Relaxed structures: Pbcn MgTe2O5(001) on Fd-3m Y2Ti2O7(110)

1 cell of MgTe2O5(001) on 1 of Y2Ti2O7(110), with [100] along [1-10]; the film is strained by −1.2% and −4.8% in the plane and +3.0% along its normal. The learned potential PET-MAD placed the film on the substrate, for up to three pairs of terminations. DFT then relaxed up to 6 Å on each side of the interface, with the rest of the substrate held and the rest of the film rigid, and the same atoms of each slab alone.

The interface (14 Mg, 154 O, 28 Te, 24 Ti and 24 Y atoms), relaxed in r2SCAN+rVV10:
244
Lattice="7.1271 0 0 0 10.0793 0 0 0 57.6" pbc="T T F"
O 2 2.576 6.623
O 5.124 2.575 6.62
Y 7.125 4.025 6.94
Ti 3.562 3.559 6.976
O 2.16 5.068 7.157
O 4.972 5.071 7.157
O 0.002 5.932 8.243
O 0 9.928 8.514
O 3.562 0.152 8.564
Y 1.793 1.359 8.597
Y 5.333 1.358 8.598
O 7.126 2.785 8.636
Ti 1.869 6.147 8.648
Ti 5.257 6.149 8.647
O 3.564 7.019 8.555
O 3.563 3.017 8.692
O 1.45 7.645 9.909
O 5.677 7.645 9.909
O 2 5.03 10.079
O 5.125 5.031 10.078
Y 3.565 8.757 10.097
Ti 0 8.946 10.078
Y 0.001 3.649 10.594
Ti 3.565 3.728 10.552
O 1.444 0.04 10.71
O 5.68 0.04 10.706
O 2.118 2.55 10.754
O 5.009 2.55 10.755
O 3.563 4.652 12.149
O 3.562 7.64 12.092
O 3.566 0.519 12.219
Ti 1.795 1.181 12.188
Ti 5.347 1.183 12.188
O 0 2.076 12.2
O 7.125 5.097 12.207
Y 5.402 6.449 12.154
Y 1.722 6.451 12.152
O 7.126 8.039 12.156
O 1.461 0 13.633
O 5.666 0 13.633
O 2.103 2.52 13.633
O 5.024 2.52 13.633
Y 0 3.78 13.954
Ti 3.564 3.78 13.954
Ti 0 8.819 13.954
Y 3.564 8.819 13.954
O 2.103 5.04 14.274
O 5.024 5.04 14.274
O 1.461 7.559 14.274
O 5.666 7.559 14.274
O 3.564 0 15.735
Y 1.782 1.26 15.735
Y 5.345 1.26 15.735
O 0 2.52 15.735
O 3.564 2.974 15.735
O 0 5.494 15.735
Ti 1.782 6.3 15.735
Ti 5.345 6.3 15.735
O 3.564 7.106 15.735
O 0 9.625 15.735
O 2.103 5.04 17.196
O 5.024 5.04 17.196
O 1.461 7.559 17.196
O 5.666 7.559 17.196
Y 0 3.78 17.517
Ti 3.564 3.78 17.517
Ti 0 8.819 17.517
Y 3.564 8.819 17.517
O 1.461 0 17.838
O 5.666 0 17.838
O 2.103 2.52 17.838
O 5.024 2.52 17.838
O 3.564 0.454 19.299
Ti 1.782 1.26 19.299
Ti 5.345 1.26 19.299
O 0 2.066 19.299
O 3.564 4.586 19.299
O 0 5.04 19.299
Y 1.782 6.3 19.299
Y 5.345 6.3 19.299
O 3.564 7.559 19.299
O 0 8.013 19.299
O 1.461 0 20.76
O 5.666 0 20.76
O 2.103 2.52 20.76
O 5.024 2.52 20.76
Y 0 3.78 21.081
Ti 3.564 3.78 21.081
Ti 0 8.819 21.081
Y 3.564 8.819 21.081
O 2.103 5.04 21.402
O 5.024 5.04 21.402
O 1.461 7.559 21.402
O 5.666 7.559 21.402
O 3.558 0.044 22.82
Y 5.287 1.389 22.841
O 0.005 5.548 22.827
Ti 1.777 6.236 22.828
Ti 5.351 6.234 22.839
O 3.571 7.114 22.84
Y 1.827 1.386 22.863
O 7.121 2.591 22.922
O 3.556 2.998 22.863
O 0.009 9.668 22.885
O 2.134 5.104 24.315
O 5.021 5.073 24.314
O 1.466 7.589 24.291
O 5.694 7.581 24.287
Y 3.576 8.693 24.468
Ti 0.021 8.75 24.535
O 1.595 0.016 24.922
Y 7.109 3.746 24.887
Ti 3.55 3.936 24.929
O 5.515 10.075 24.891
O 2.075 2.644 25.088
O 5.006 2.598 25.062
Ti 5.38 1.131 26.278
Ti 1.689 1.161 26.334
O 0.035 5.215 26.428
Y 1.805 6.435 26.393
Y 5.38 6.428 26.4
O 0.028 8.124 26.352
O 7.078 1.975 26.451
O 3.572 4.908 26.492
O 3.601 7.855 26.455
O 3.553 1.019 26.81
O 5.653 9.967 27.749
O 1.393 0.048 27.774
Ti 0.032 8.575 28.194
Y 3.376 9.209 28.231
O 5.881 7.247 28.47
O 1.592 7.619 28.476
Te 5.867 0.999 29.744
Te 7.096 5.586 29.816
O 7.001 9.571 30.009
O 4.216 0.15 30.061
O 5.712 4.441 30.241
O 1.399 4.799 30.975
O 6.878 6.931 31.125
Mg 0.932 8.66 31.444
O 5.851 1.674 31.543
Mg 4.544 3.713 31.604
O 2.477 7.456 31.644
O 3.06 2.47 31.932
O 1.829 0.062 32.408
O 3.662 5.167 32.538
Te 1.957 5.909 32.519
Te 3.446 0.892 32.764
Te 5.404 7.687 32.835
Te 0.072 2.662 32.921
O 6.982 8.639 33.121
O 5.627 3.575 33.28
O 5.859 6.321 34.002
O 6.884 1.291 34.144
O 4.431 8.673 34.256
O 1.079 3.68 34.441
Mg 4.527 4.829 34.424
Mg 0.984 9.755 34.365
O 2.555 1.215 34.592
O 3.081 6.2 34.893
O 3.547 3.543 35.638
O 2.103 8.651 35.631
Te 1.962 2.635 35.828
Te 3.679 7.674 35.828
Te 5.523 0.786 35.939
Te 0.117 5.829 35.938
O 5.694 4.844 36.144
O 7.075 9.883 36.144
O 6.005 2.248 37.009
O 6.761 7.293 37.004
Mg 4.605 3.715 37.413
O 1.041 4.807 37.411
Mg 1.036 8.754 37.414
O 4.599 9.842 37.412
O 3.205 2.254 37.825
O 2.438 7.29 37.822
O 3.514 4.845 38.682
O 2.124 9.886 38.681
Te 3.679 0.784 38.887
Te 1.961 5.824 38.888
Te 0.116 2.631 39.002
Te 5.523 7.673 39.002
O 5.694 3.617 39.205
O 7.076 8.653 39.205
O 6.764 1.166 40.068
O 6 6.209 40.07
O 1.037 3.655 40.477
Mg 4.603 4.743 40.475
O 4.602 8.696 40.475
Mg 1.038 9.783 40.474
O 2.436 1.17 40.879
O 3.201 6.207 40.883
O 3.517 3.612 41.744
O 2.124 8.652 41.743
Te 1.962 2.635 41.948
Te 3.679 7.674 41.949
Te 5.523 0.786 42.059
Te 0.117 5.829 42.058
O 5.694 4.844 42.265
O 7.075 9.883 42.264
O 6.005 2.248 43.13
O 6.761 7.293 43.125
Mg 4.605 3.715 43.534
O 1.041 4.807 43.531
Mg 1.036 8.754 43.534
O 4.599 9.842 43.533
O 3.205 2.254 43.946
O 2.438 7.29 43.943
O 3.514 4.845 44.803
O 2.124 9.886 44.802
Te 3.679 0.784 45.008
Te 1.961 5.824 45.008
Te 0.116 2.631 45.123
Te 5.523 7.673 45.123
O 5.694 3.617 45.325
O 7.076 8.653 45.325
O 6.739 1.222 46.255
O 6.024 6.265 46.259
O 1.054 3.641 46.593
Mg 4.614 4.74 46.599
O 4.585 8.684 46.589
Mg 1.024 9.78 46.598
O 2.392 1.179 46.977
O 3.247 6.219 46.976
O 3.554 3.499 47.833
O 2.086 8.541 47.83
Te 1.924 2.62 48.089
Te 3.714 7.661 48.088
Te 5.516 0.827 48.224
Te 0.123 5.867 48.218
O 5.711 4.84 48.369
O 7.056 9.881 48.37
O 6.027 2.176 49.386
O 6.737 7.218 49.377
Mg 4.665 3.621 49.523
Mg 0.973 8.661 49.522
O 1.121 4.724 49.683
O 4.523 9.764 49.689
O 3.232 2.158 50.071
O 2.408 7.195 50.067
O 3.837 4.856 50.807
O 1.806 9.891 50.81
Te 3.461 0.571 51.035
Te 2.179 5.609 51.03

The strained slab of Pbcn MgTe2O5(001) alone (14 Mg, 70 O and 28 Te atoms), relaxed in r2SCAN+rVV10:
112
Lattice="7.1271 0 0 0 10.0793 0 0 0 34.56" pbc="T T F"
Te 5.786 0.616 6.706
Te 7.045 5.655 6.705
O 0.341 0.04 7.1
O 5.362 5.08 7.1
O 5.896 2.3 7.462
O 6.935 7.34 7.46
O 0.977 4.836 8.091
O 4.726 9.876 8.091
Mg 4.551 3.683 8.216
Mg 1.153 8.722 8.216
O 3.18 2.247 8.443
O 2.524 7.286 8.444
O 3.511 4.889 9.401
O 2.191 9.929 9.4
Te 3.716 0.881 9.549
Te 1.986 5.92 9.55
Te 0.183 2.646 9.645
Te 5.52 7.686 9.645
O 5.678 3.499 9.91
O 0.026 8.538 9.91
O 6.863 1.207 10.754
O 5.966 6.247 10.754
O 1.098 3.636 11.093
O 4.605 8.676 11.092
Mg 4.618 4.749 11.153
Mg 1.086 9.788 11.152
O 2.494 1.197 11.589
O 3.208 6.237 11.589
O 3.584 3.568 12.412
O 2.119 8.608 12.412
Te 1.993 2.655 12.627
Te 3.71 7.694 12.627
Te 5.554 0.807 12.738
Te 0.148 5.85 12.737
O 5.725 4.864 12.944
O 7.106 9.904 12.943
O 6.036 2.269 13.808
O 6.793 7.314 13.803
Mg 4.636 3.736 14.213
O 1.073 4.827 14.21
Mg 1.068 8.775 14.213
O 4.63 9.862 14.211
O 3.236 2.275 14.625
O 2.469 7.311 14.621
O 3.546 4.866 15.481
O 2.155 9.906 15.48
Te 3.71 0.805 15.686
Te 1.992 5.845 15.687
Te 0.148 2.652 15.801
Te 5.554 7.694 15.801
O 5.725 3.638 16.004
O 7.108 8.674 16.004
O 6.796 1.186 16.867
O 6.032 6.23 16.869
O 1.068 3.675 17.276
Mg 4.634 4.764 17.274
O 4.634 8.717 17.274
Mg 1.07 9.803 17.273
O 2.467 1.191 17.678
O 3.233 6.228 17.682
O 3.549 3.632 18.543
O 2.156 8.673 18.542
Te 1.993 2.655 18.747
Te 3.71 7.694 18.748
Te 5.554 0.807 18.858
Te 0.148 5.85 18.857
O 5.725 4.864 19.064
O 7.106 9.904 19.064
O 6.036 2.269 19.929
O 6.793 7.314 19.924
Mg 4.636 3.736 20.333
O 1.073 4.827 20.331
Mg 1.068 8.775 20.334
O 4.63 9.862 20.332
O 3.236 2.275 20.745
O 2.469 7.311 20.742
O 3.546 4.866 21.602
O 2.155 9.906 21.601
Te 3.71 0.805 21.807
Te 1.992 5.845 21.808
Te 0.148 2.652 21.922
Te 5.554 7.694 21.922
O 5.725 3.638 22.125
O 7.108 8.674 22.124
O 6.77 1.243 23.054
O 6.056 6.286 23.058
O 1.085 3.662 23.392
Mg 4.646 4.76 23.398
O 4.617 8.705 23.388
Mg 1.055 9.801 23.397
O 2.424 1.199 23.776
O 3.279 6.239 23.775
O 3.585 3.519 24.632
O 2.117 8.561 24.63
Te 1.956 2.64 24.888
Te 3.746 7.681 24.887
Te 5.547 0.847 25.023
Te 0.154 5.887 25.017
O 5.742 4.86 25.169
O 7.087 9.902 25.169
O 6.058 2.196 26.185
O 6.769 7.239 26.176
Mg 4.696 3.641 26.322
Mg 1.005 8.682 26.321
O 1.153 4.745 26.482
O 4.554 9.785 26.488
O 3.263 2.178 26.87
O 2.439 7.216 26.866
O 3.868 4.876 27.607
O 1.837 9.912 27.609
Te 3.492 0.592 27.834
Te 2.21 5.63 27.829
